Relaxed structures: Pm-3m YbPd(110) on F-43m InAs(110)

3 cells of YbPd(110) on 2 of InAs(110), with [1-11] along [001]; the film is strained by +3.7% and +3.7% in the plane and −3.6% along its normal. The learned potential PET-MAD placed the film on the substrate, for up to three pairs of terminations. DFT then relaxed up to 6 Å on each side of the interface, with the rest of the substrate held and the rest of the film rigid, and the same atoms of each slab alone.

The interface (22 As, 22 In, 15 Pd and 15 Yb atoms), relaxed in r2SCAN+rVV10:
74
Lattice="0 6.0877 0 -8.6093 0 0 0 0 48" pbc="T T F"
As -6.452 1.722 7.048
As -2.147 1.722 7.048
In -8.607 0.433 7.78
In -4.302 0.433 7.78
In -6.447 3.034 9.36
In -2.143 3.034 9.36
As -8.6 4.554 9.482
As -4.296 4.554 9.482
In -8.606 0.021 11.634
In -4.301 0.021 11.634
As -6.453 1.553 11.575
As -2.148 1.553 11.575
In -6.457 3.044 13.751
In -2.152 3.044 13.751
As -4.305 4.566 13.751
As 0 4.566 13.751
In -4.305 0 15.904
In 0 0 15.904
As -6.457 1.522 15.904
As -2.152 1.522 15.904
In -6.457 3.044 18.056
In -2.152 3.044 18.056
As -4.305 4.566 18.056
As 0 4.566 18.056
In -4.305 0 20.208
In 0 0 20.208
As -6.457 1.522 20.208
As -2.152 1.522 20.208
In -6.457 3.044 22.361
In -2.152 3.044 22.361
As -4.305 4.566 22.361
As 0 4.566 22.361
In -8.576 0.059 24.473
As -2.177 1.488 24.474
In -4.338 6.059 24.528
As -6.429 1.567 24.56
In -2.129 3.076 26.553
As -8.565 4.551 26.559
As -4.298 4.584 26.722
In -6.433 3.008 26.794
In -4.201 0.129 28.833
As -2.072 1.701 28.774
In -0.245 5.727 28.851
As -6.529 1.58 29.055
Yb -3.222 3.619 30.795
Yb -0.26 1.853 30.998
Yb -6.296 5.543 31.075
Pd -5.935 2.718 31.246
Pd -3.195 0.605 31.303
Pd -0.509 4.778 31.346
Pd -1.939 2.557 33.342
Pd -4.754 4.434 33.339
Pd -7.703 0.49 33.459
Yb -4.794 1.434 33.496
Yb -1.956 5.581 33.547
Yb -7.638 3.529 33.563
Pd -3.383 0.447 35.857
Yb -0.513 1.462 35.857
Pd -6.253 2.476 35.857
Yb -3.383 3.491 35.857
Pd -0.513 4.505 35.857
Yb -6.253 5.52 35.857
Yb -4.817 1.46 38.255
Yb -7.687 3.489 38.255
Yb -1.947 5.518 38.255
Pd -7.687 0.447 38.439
Pd -1.947 2.476 38.439
Pd -4.817 4.505 38.439
Pd -3.387 0.44 40.476
Pd -6.257 2.469 40.476
Pd -0.517 4.498 40.476
Yb -0.514 1.46 40.867
Yb -3.383 3.489 40.867
Yb -6.253 5.518 40.867

The strained slab of Pm-3m YbPd(110) alone (15 Pd and 15 Yb atoms), relaxed in r2SCAN+rVV10:
30
Lattice="0 6.0877 0 -8.6093 0 0 0 0 23.04" pbc="T T F"
Yb -0.5 1.485 6.683
Yb -3.369 3.517 6.683
Yb -6.24 5.542 6.683
Pd -3.372 0.472 6.959
Pd -6.239 2.497 6.959
Pd -0.5 4.528 6.96
Pd -7.673 0.471 9.057
Pd -1.934 2.503 9.057
Pd -4.804 4.532 9.057
Yb -4.804 1.488 9.17
Yb -7.673 3.515 9.17
Yb -1.934 5.547 9.17
Pd -3.369 0.473 11.518
Yb -0.499 1.488 11.518
Pd -6.239 2.502 11.518
Yb -3.369 3.517 11.518
Pd -0.499 4.532 11.518
Yb -6.239 5.546 11.518
Yb -4.803 1.486 13.915
Yb -7.673 3.515 13.915
Yb -1.933 5.545 13.915
Pd -7.673 0.473 14.1
Pd -1.933 2.502 14.1
Pd -4.803 4.532 14.1
Pd -3.373 0.466 16.137
Pd -6.243 2.495 16.137
Pd -0.503 4.525 16.137
Yb -0.5 1.486 16.528
Yb -3.369 3.515 16.528
Yb -6.239 5.544 16.528
